Relaxed structures from a DFT study of ClF3 adsorbed on amorphous HfO2 with 6.7 OH per nm²

They can include metastable forms and reference structures, such as a clean host or a free molecule. Learned potentials proposed many of the starting structures, and made any amorphous part.

A slab (ClF3H14Hf28O63), relaxed in r2SCAN+rVV10 with the first 49 atoms held:
109
Lattice="11.0452 0 0 -0.3012 10.8186 0 0 0 34" pbc="T T F"
H 3.936 6.808 5
O 4.146 7.473 5.655
H 0.503 1.544 6.021
H 2.618 3.776 6.006
O 1.034 0.885 6.479
O 1.971 3.436 6.627
H 6.892 8.544 6.691
O 1.544 9.102 6.869
O 9.528 8.735 7.066
Hf 3.057 7.979 7.209
H 4.377 10.627 7.22
O 2.018 6.307 7.3
O 4.565 9.685 7.311
O 6.901 8.257 7.61
Hf -0.088 9.996 7.559
O 10.165 4.413 7.75
Hf 2.333 1.742 7.914
O 4.261 1.958 7.916
Hf 1.026 4.792 7.981
H 6.879 6.044 7.958
O 9.872 0.572 8.287
O 6.962 5.309 8.578
O 7.571 2.533 8.751
Hf 8.725 8.243 8.782
O 1.72 0.124 8.932
Hf 5.617 9.168 9.042
O 1.548 3.061 9.13
Hf 8.717 4.309 9.109
O 3.958 7.954 9.117
Hf 5.618 2.347 9.356
O 9.403 6.454 9.389
O 10.53 9.066 9.431
O 5.564 0.263 9.567
Hf 8.797 1.012 9.78
O 7.66 9.826 9.836
O 0.983 5.385 9.872
O 5.046 4.194 9.951
O 6.887 7.56 9.973
O 9.74 2.813 10.215
Hf 6.206 5.764 10.69
O 1.466 8.172 10.661
Hf 0.733 10.249 10.7
Hf -0.152 6.857 10.828
Hf 0.517 3.438 10.92
O 7.726 4.499 10.956
O 4.279 2.079 11.061
O 6.846 1.814 11.203
Hf 3.387 7.977 11.179
O 5.192 9.052 11.168
O 9.987 0.155 11.236
O 1.002 1.473 11.328
O 4.166 6.115 11.333
O 2.804 10.182 11.55
Hf 5.19 0.313 11.623
O 10.302 5.04 11.593
Hf 7.388 8.688 11.748
Hf 4.026 3.997 11.762
O 9.396 8.088 11.801
O 2.089 3.876 12.167
O 6.724 6.879 12.468
O 6.701 10.455 12.488
Hf 7.472 3.127 12.624
O 5.759 4.242 12.62
O 0.464 9.859 12.758
O 0.394 6.886 12.941
Hf 10.79 1.058 12.965
O 8.859 1.727 13.206
O -0.061 3.133 13.215
O 2.992 8.127 13.241
O 4.426 0.266 13.485
Hf 10.223 5.129 13.574
Hf 2.31 10.149 13.708
O 8.276 4.658 13.806
Hf 10.093 8.592 13.806
O 7.937 8.756 13.842
H 5.766 4.844 13.963
O 3.247 5.168 14.005
Hf 7.917 0.146 14.139
O 1.587 1.207 14.054
O 6.59 1.867 14.127
Hf 1.881 3.29 14.17
O 3.898 2.832 14.345
Hf 2.001 6.695 14.308
O 9.62 10.558 14.328
Hf 7.398 6.661 14.375
O 9.425 6.777 14.552
O 0.765 5.023 14.792
O 5.868 5.287 14.878
O 1.039 8.597 14.966
Hf 4.959 1.314 15.139
O 3.2 10.618 15.652
O 6.252 10.672 15.696
Hf 4.193 4.649 15.874
O 6.622 7.662 15.924
H 6.178 9.742 15.987
O 2.958 6.468 16.139
O 2.345 3.59 16.248
F 9.835 8.757 16.157
H 2.899 10.206 16.474
O 5.073 2.793 16.625
H 6.133 7.15 16.58
H 1.666 4.132 16.667
Cl 0.501 8.793 16.835
H 2.929 7.106 16.864
F 2.248 8.794 17.441
H 5.496 2.932 17.477
O 4.918 5.273 17.612
H 4.66 5.934 18.252
F -0.117 8.961 18.458

A slab (ClF3H14Hf28O63), relaxed in r2SCAN+rVV10 with the first 49 atoms held:
109
Lattice="11.0452 0 0 -0.3012 10.8186 0 0 0 34" pbc="T T F"
H 3.936 6.808 5
O 4.146 7.473 5.655
H 0.503 1.544 6.021
H 2.618 3.776 6.006
O 1.034 0.885 6.479
O 1.971 3.436 6.627
H 6.892 8.544 6.691
O 1.544 9.102 6.869
O 9.528 8.735 7.066
Hf 3.057 7.979 7.209
H 4.377 10.627 7.22
O 2.018 6.307 7.3
O 4.565 9.685 7.311
O 6.901 8.257 7.61
Hf -0.088 9.996 7.559
O 10.165 4.413 7.75
Hf 2.333 1.742 7.914
O 4.261 1.958 7.916
Hf 1.026 4.792 7.981
H 6.879 6.044 7.958
O 9.872 0.572 8.287
O 6.962 5.309 8.578
O 7.571 2.533 8.751
Hf 8.725 8.243 8.782
O 1.72 0.124 8.932
Hf 5.617 9.168 9.042
O 1.548 3.061 9.13
Hf 8.717 4.309 9.109
O 3.958 7.954 9.117
Hf 5.618 2.347 9.356
O 9.403 6.454 9.389
O 10.53 9.066 9.431
O 5.564 0.263 9.567
Hf 8.797 1.012 9.78
O 7.66 9.826 9.836
O 0.983 5.385 9.872
O 5.046 4.194 9.951
O 6.887 7.56 9.973
O 9.74 2.813 10.215
Hf 6.206 5.764 10.69
O 1.466 8.172 10.661
Hf 0.733 10.249 10.7
Hf -0.152 6.857 10.828
Hf 0.517 3.438 10.92
O 7.726 4.499 10.956
O 4.279 2.079 11.061
O 6.846 1.814 11.203
Hf 3.387 7.977 11.179
O 5.192 9.052 11.168
O 9.988 0.154 11.235
O 1.001 1.473 11.327
O 4.165 6.115 11.328
Hf 5.191 0.313 11.622
O 10.305 5.04 11.595
O 2.806 10.181 11.552
Hf 7.391 8.687 11.749
Hf 4.021 4.003 11.752
O 9.396 8.085 11.802
O 2.09 3.86 12.17
O 6.72 6.878 12.468
O 6.699 10.455 12.49
Hf 7.475 3.125 12.623
O 5.755 4.23 12.611
O 0.464 9.86 12.761
O 0.397 6.887 12.948
Hf 10.793 1.059 12.965
O 8.858 1.724 13.2
O -0.061 3.133 13.223
O 2.994 8.125 13.243
O 4.422 0.281 13.485
Hf 10.222 5.13 13.576
Hf 2.309 10.149 13.707
O 8.277 4.65 13.803
Hf 10.093 8.591 13.823
O 7.937 8.758 13.844
H 5.774 4.822 13.946
O 3.245 5.164 13.991
Hf 7.921 0.144 14.139
O 1.593 1.211 14.054
O 6.595 1.868 14.138
Hf 1.88 3.295 14.178
Hf 2.003 6.698 14.319
O 9.623 10.563 14.327
O 3.908 2.844 14.395
Hf 7.386 6.661 14.377
O 9.414 6.77 14.549
O 0.765 5.024 14.795
O 5.875 5.261 14.863
O 1.048 8.602 14.97
Hf 4.965 1.302 15.143
O 3.206 10.612 15.651
O 6.257 10.666 15.701
Hf 4.2 4.632 15.863
O 6.571 7.652 15.906
H 6.182 9.732 15.982
O 2.962 6.435 16.138
F 9.806 8.748 16.117
O 2.339 3.595 16.26
H 6.012 7.166 16.529
H 2.894 10.208 16.473
O 5.066 2.777 16.665
H 1.669 4.151 16.673
Cl 0.49 8.816 16.835
H 3.048 6.982 16.927
F 2.192 8.847 17.447
H 5.488 2.784 17.525
O 4.917 5.487 17.522
H 5.6 5.197 18.126
F -0.141 9.003 18.453

A slab (ClF3H14Hf28O63), relaxed in r2SCAN+rVV10 with the first 49 atoms held:
109
Lattice="11.0452 0 0 -0.3012 10.8186 0 0 0 34" pbc="T T F"
H 3.936 6.808 5
O 4.146 7.473 5.655
H 0.503 1.544 6.021
H 2.618 3.776 6.006
O 1.034 0.885 6.479
O 1.971 3.436 6.627
H 6.892 8.544 6.691
O 1.544 9.102 6.869
O 9.528 8.735 7.066
Hf 3.057 7.979 7.209
H 4.377 10.627 7.22
O 2.018 6.307 7.3
O 4.565 9.685 7.311
O 6.901 8.257 7.61
Hf -0.088 9.996 7.559
O 10.165 4.413 7.75
Hf 2.333 1.742 7.914
O 4.261 1.958 7.916
Hf 1.026 4.792 7.981
H 6.879 6.044 7.958
O 9.872 0.572 8.287
O 6.962 5.309 8.578
O 7.571 2.533 8.751
Hf 8.725 8.243 8.782
O 1.72 0.124 8.932
Hf 5.617 9.168 9.042
O 1.548 3.061 9.13
Hf 8.717 4.309 9.109
O 3.958 7.954 9.117
Hf 5.618 2.347 9.356
O 9.403 6.454 9.389
O 10.53 9.066 9.431
O 5.564 0.263 9.567
Hf 8.797 1.012 9.78
O 7.66 9.826 9.836
O 0.983 5.385 9.872
O 5.046 4.194 9.951
O 6.887 7.56 9.973
O 9.74 2.813 10.215
Hf 6.206 5.764 10.69
O 1.466 8.172 10.661
Hf 0.733 10.249 10.7
Hf -0.152 6.857 10.828
Hf 0.517 3.438 10.92
O 7.726 4.499 10.956
O 4.279 2.079 11.061
O 6.846 1.814 11.203
Hf 3.387 7.977 11.179
O 5.192 9.052 11.168
O 9.953 0.15 11.264
O 0.976 1.477 11.335
O 4.179 6.113 11.334
O 2.768 10.162 11.542
Hf 5.181 0.304 11.644
O 10.299 5.037 11.592
Hf 4.029 3.997 11.778
O 9.411 8.076 11.79
Hf 7.392 8.737 11.758
O 2.085 3.874 12.159
O 6.745 6.924 12.484
O 6.665 10.458 12.547
Hf 7.478 3.102 12.625
O 5.785 4.25 12.604
O 0.412 9.913 12.739
O 0.378 6.868 12.924
Hf 10.791 1.077 12.96
O 8.856 1.668 13.234
O -0.085 3.148 13.205
O 3.014 8.106 13.241
O 4.369 0.182 13.491
Hf 10.22 5.133 13.576
Hf 10.188 8.53 13.75
Hf 2.236 10.072 13.746
O 8.28 4.682 13.797
O 8.035 8.835 13.846
H 5.811 4.85 13.918
O 3.222 5.2 14.006
O 1.541 1.228 14.069
O 6.524 1.85 14.068
Hf 1.863 3.316 14.159
Hf 7.893 0.162 14.254
O 3.885 2.855 14.263
Hf 7.411 6.679 14.37
Hf 1.946 6.779 14.378
O 9.45 6.812 14.623
O 9.726 10.539 14.577
O 0.753 5.033 14.804
O 5.898 5.294 14.84
O 0.984 8.582 14.846
Hf 4.89 1.3 15.078
O 6.037 10.57 15.594
O 3.072 10.673 15.68
Hf 4.201 4.662 15.8
H 5.938 9.624 15.821
O 6.58 7.681 15.885
F 8.506 1.302 16.016
O 2.378 3.555 16.233
O 2.963 6.448 16.164
Cl 10.293 0.555 16.41
H 2.431 10.76 16.392
H 6.025 7.18 16.502
O 5.078 2.803 16.575
H 1.707 4.071 16.694
F 0.445 10.651 16.715
H 3.144 6.893 16.995
H 5.741 2.83 17.268
O 4.917 5.54 17.47
F 10.34 1.37 17.927
H 5.578 5.18 18.063

A slab (ClF3H14Hf28O63), relaxed in r2SCAN+rVV10 with the first 49 atoms held:
109
Lattice="11.0452 0 0 -0.3012 10.8186 0 0 0 34" pbc="T T F"
H 3.936 6.808 5
O 4.146 7.473 5.655
H 0.503 1.544 6.021
H 2.618 3.776 6.006
O 1.034 0.885 6.479
O 1.971 3.436 6.627
H 6.892 8.544 6.691
O 1.544 9.102 6.869
O 9.528 8.735 7.066
Hf 3.057 7.979 7.209
H 4.377 10.627 7.22
O 2.018 6.307 7.3
O 4.565 9.685 7.311
O 6.901 8.257 7.61
Hf -0.088 9.996 7.559
O 10.165 4.413 7.75
Hf 2.333 1.742 7.914
O 4.261 1.958 7.916
Hf 1.026 4.792 7.981
H 6.879 6.044 7.958
O 9.872 0.572 8.287
O 6.962 5.309 8.578
O 7.571 2.533 8.751
Hf 8.725 8.243 8.782
O 1.72 0.124 8.932
Hf 5.617 9.168 9.042
O 1.548 3.061 9.13
Hf 8.717 4.309 9.109
O 3.958 7.954 9.117
Hf 5.618 2.347 9.356
O 9.403 6.454 9.389
O 10.53 9.066 9.431
O 5.564 0.263 9.567
Hf 8.797 1.012 9.78
O 7.66 9.826 9.836
O 0.983 5.385 9.872
O 5.046 4.194 9.951
O 6.887 7.56 9.973
O 9.74 2.813 10.215
Hf 6.206 5.764 10.69
O 1.466 8.172 10.661
Hf 0.733 10.249 10.7
Hf -0.152 6.857 10.828
Hf 0.517 3.438 10.92
O 7.726 4.499 10.956
O 4.279 2.079 11.061
O 6.846 1.814 11.203
Hf 3.387 7.977 11.179
O 5.192 9.052 11.168
O 9.954 0.158 11.263
O 0.978 1.474 11.337
O 4.175 6.113 11.327
O 2.799 10.173 11.548
Hf 5.15 0.301 11.636
O 10.299 5.039 11.595
Hf 7.384 8.702 11.743
Hf 4.03 4.004 11.777
O 9.41 8.089 11.79
O 2.089 3.862 12.154
O 6.737 6.889 12.467
O 6.683 10.459 12.495
Hf 7.485 3.125 12.61
O 5.783 4.258 12.613
O 0.454 9.902 12.731
O 0.397 6.871 12.919
Hf 10.782 1.055 12.985
O -0.078 3.149 13.219
O 3.023 8.11 13.245
O 8.857 1.72 13.256
O 4.415 0.184 13.527
Hf 10.229 5.155 13.578
O 8.286 4.701 13.798
Hf 10.161 8.595 13.752
O 7.951 8.767 13.827
Hf 2.255 10.082 13.762
H 5.833 4.869 13.914
O 3.222 5.209 13.968
Hf 7.912 0.129 14.146
O 1.568 1.224 14.067
O 6.565 1.876 14.104
Hf 1.848 3.3 14.143
O 3.912 2.878 14.26
Hf 7.427 6.705 14.371
Hf 1.933 6.804 14.382
O 9.63 10.519 14.391
O 9.464 6.839 14.618
O 0.761 5.042 14.802
O 5.899 5.307 14.847
O 1.002 8.609 14.863
Hf 4.938 1.326 15.105
Hf 4.173 4.634 15.699
O 3.125 10.671 15.7
O 6.227 10.692 15.69
O 6.629 7.691 15.919
H 6.135 9.765 15.984
O 2.35 3.574 16.218
O 3.002 6.399 16.161
H 6.046 7.233 16.537
H 2.579 10.641 16.491
O 5 2.803 16.6
H 1.674 4.138 16.612
H 2.984 6.756 17.064
O 5.071 5.464 17.482
H 4.962 2.807 17.572
H 5.876 5.019 17.776
F 3.056 6.645 18.894
Cl 3.834 5.045 19.113
F 4.672 3.428 19.243
F 2.826 4.68 20.423

A slab (ClF3H14Hf28O63), relaxed in r2SCAN+rVV10 with the first 49 atoms held:
109
Lattice="11.0452 0 0 -0.3012 10.8186 0 0 0 34" pbc="T T F"
H 3.936 6.808 5
O 4.146 7.473 5.655
H 0.503 1.544 6.021
H 2.618 3.776 6.006
O 1.034 0.885 6.479
O 1.971 3.436 6.627
H 6.892 8.544 6.691
O 1.544 9.102 6.869
O 9.528 8.735 7.066
Hf 3.057 7.979 7.209
H 4.377 10.627 7.22
O 2.018 6.307 7.3
O 4.565 9.685 7.311
O 6.901 8.257 7.61
Hf -0.088 9.996 7.559
O 10.165 4.413 7.75
Hf 2.333 1.742 7.914
O 4.261 1.958 7.916
Hf 1.026 4.792 7.981
H 6.879 6.044 7.958
O 9.872 0.572 8.287
O 6.962 5.309 8.578
O 7.571 2.533 8.751
Hf 8.725 8.243 8.782
O 1.72 0.124 8.932
Hf 5.617 9.168 9.042
O 1.548 3.061 9.13
Hf 8.717 4.309 9.109
O 3.958 7.954 9.117
Hf 5.618 2.347 9.356
O 9.403 6.454 9.389
O 10.53 9.066 9.431
O 5.564 0.263 9.567
Hf 8.797 1.012 9.78
O 7.66 9.826 9.836
O 0.983 5.385 9.872
O 5.046 4.194 9.951
O 6.887 7.56 9.973
O 9.74 2.813 10.215
Hf 6.206 5.764 10.69
O 1.466 8.172 10.661
Hf 0.733 10.249 10.7
Hf -0.152 6.857 10.828
Hf 0.517 3.438 10.92
O 7.726 4.499 10.956
O 4.279 2.079 11.061
O 6.846 1.814 11.203
Hf 3.387 7.977 11.179
O 5.192 9.052 11.168
O 10.097 0.253 11.193
O 4.146 6.104 11.295
O 0.922 1.44 11.354
O 2.755 10.162 11.515
O 10.314 5.027 11.577
Hf 5.261 0.321 11.681
Hf 3.971 4.057 11.799
O 9.389 8.131 11.769
Hf 7.335 8.671 11.825
O 2.07 3.598 12.251
O 6.701 6.855 12.497
O 5.738 4.178 12.574
O 6.721 10.438 12.557
Hf 7.461 3.075 12.676
O 0.426 9.87 12.702
O 0.389 6.859 12.87
Hf 10.746 1.028 13.101
O 10.916 3.115 13.136
O 8.82 1.646 13.246
O 3.071 8.102 13.211
O 4.329 0.218 13.463
O 8.246 4.72 13.644
Hf 10.235 5.097 13.588
Hf 10.159 8.525 13.742
Hf 2.237 10.048 13.716
H 5.768 4.86 13.819
O 3.31 5.155 13.794
O 7.949 8.682 13.898
O 1.546 1.125 14.032
O 6.465 1.822 14.036
Hf 1.979 6.785 14.319
Hf 7.941 0.117 14.392
Hf 1.745 3.164 14.367
Hf 7.447 6.636 14.437
O 9.662 10.432 14.365
O 3.776 2.788 14.466
O 9.505 6.773 14.606
O 0.886 5.068 14.681
O 5.855 5.28 14.75
O 1.018 8.545 14.817
Hf 4.918 1.219 15.123
O 5.911 10.396 15.501
F 0.102 2.645 15.678
O 3.029 10.624 15.668
Hf 4.252 4.571 15.778
H 5.849 9.457 15.756
F 8.294 1.09 16.047
O 3.11 6.445 16.015
O 6.565 7.568 15.966
Cl 9.578 3.911 16.107
O 2.43 3.657 16.347
F 8.223 5.008 16.389
H 2.414 10.625 16.407
O 5.256 2.774 16.546
H 6.061 7.026 16.594
H 3.323 6.893 16.838
H 1.746 4.092 16.866
H 6.115 2.855 16.975
O 4.959 5.431 17.445
H 5.526 5.023 18.1

A slab (ClF3H14Hf28O63), relaxed in r2SCAN+rVV10 with the first 49 atoms held:
109
Lattice="11.0452 0 0 -0.3012 10.8186 0 0 0 34" pbc="T T F"
H 3.936 6.808 5
O 4.146 7.473 5.655
H 0.503 1.544 6.021
H 2.618 3.776 6.006
O 1.034 0.885 6.479
O 1.971 3.436 6.627
H 6.892 8.544 6.691
O 1.544 9.102 6.869
O 9.528 8.735 7.066
Hf 3.057 7.979 7.209
H 4.377 10.627 7.22
O 2.018 6.307 7.3
O 4.565 9.685 7.311
O 6.901 8.257 7.61
Hf -0.088 9.996 7.559
O 10.165 4.413 7.75
Hf 2.333 1.742 7.914
O 4.261 1.958 7.916
Hf 1.026 4.792 7.981
H 6.879 6.044 7.958
O 9.872 0.572 8.287
O 6.962 5.309 8.578
O 7.571 2.533 8.751
Hf 8.725 8.243 8.782
O 1.72 0.124 8.932
Hf 5.617 9.168 9.042
O 1.548 3.061 9.13
Hf 8.717 4.309 9.109
O 3.958 7.954 9.117
Hf 5.618 2.347 9.356
O 9.403 6.454 9.389
O 10.53 9.066 9.431
O 5.564 0.263 9.567
Hf 8.797 1.012 9.78
O 7.66 9.826 9.836
O 0.983 5.385 9.872
O 5.046 4.194 9.951
O 6.887 7.56 9.973
O 9.74 2.813 10.215
Hf 6.206 5.764 10.69
O 1.466 8.172 10.661
Hf 0.733 10.249 10.7
Hf -0.152 6.857 10.828
Hf 0.517 3.438 10.92
O 7.726 4.499 10.956
O 4.279 2.079 11.061
O 6.846 1.814 11.203
Hf 3.387 7.977 11.179
O 5.192 9.052 11.168
O 10.162 0.351 11.188
O 4.18 6.115 11.331
O 10.279 5.038 11.544
O 2.769 10.105 11.503
O 1.328 1.456 11.564
Hf 5.283 0.331 11.664
Hf 4.025 3.974 11.801
O 9.401 8.148 11.787
Hf 7.355 8.693 11.793
O 2.057 4.007 12.11
O 6.731 6.879 12.489
O 6.761 10.469 12.528
Hf 7.459 3.128 12.624
O 5.784 4.286 12.596
O 0.419 9.942 12.744
O 1.905 1.391 12.906
O 0.354 6.858 12.895
O -0.086 3.148 13.03
Hf 10.722 1.058 13.12
O 8.829 1.698 13.248
O 3.026 8.045 13.239
O 4.446 0.007 13.478
Hf 10.184 5.125 13.539
Hf 2.297 9.93 13.605
O 8.261 4.678 13.791
Hf 10.127 8.56 13.756
O 6.432 1.845 13.947
H 5.783 4.87 13.923
O 7.926 8.733 13.893
O 3.821 2.823 14.026
Hf 1.83 3.363 14.123
O 3.196 5.215 14.058
Hf 7.885 0.175 14.342
Hf 7.402 6.694 14.411
Hf 1.877 6.753 14.394
O 9.615 10.484 14.378
O 9.455 6.799 14.606
O 0.722 5.016 14.756
O 5.867 5.303 14.848
O 0.982 8.581 14.81
Hf 4.812 1.349 14.969
F 0.719 1.764 14.984
O 2.983 0.215 15.413
O 5.901 10.588 15.574
H 5.814 9.652 15.829
Hf 4.186 4.744 15.853
H 2.257 0.442 16.006
F 8.276 1.345 15.975
O 6.587 7.633 15.967
O 2.484 3.509 16.179
O 2.907 6.501 16.183
O 5.151 2.867 16.443
H 6.052 7.131 16.602
Cl 9.615 2.892 16.738
H 6.055 2.914 16.777
H 1.748 3.752 16.759
H 2.996 6.941 17.031
F 10.721 4.028 17.362
O 4.884 5.609 17.517
H 5.486 5.185 18.131
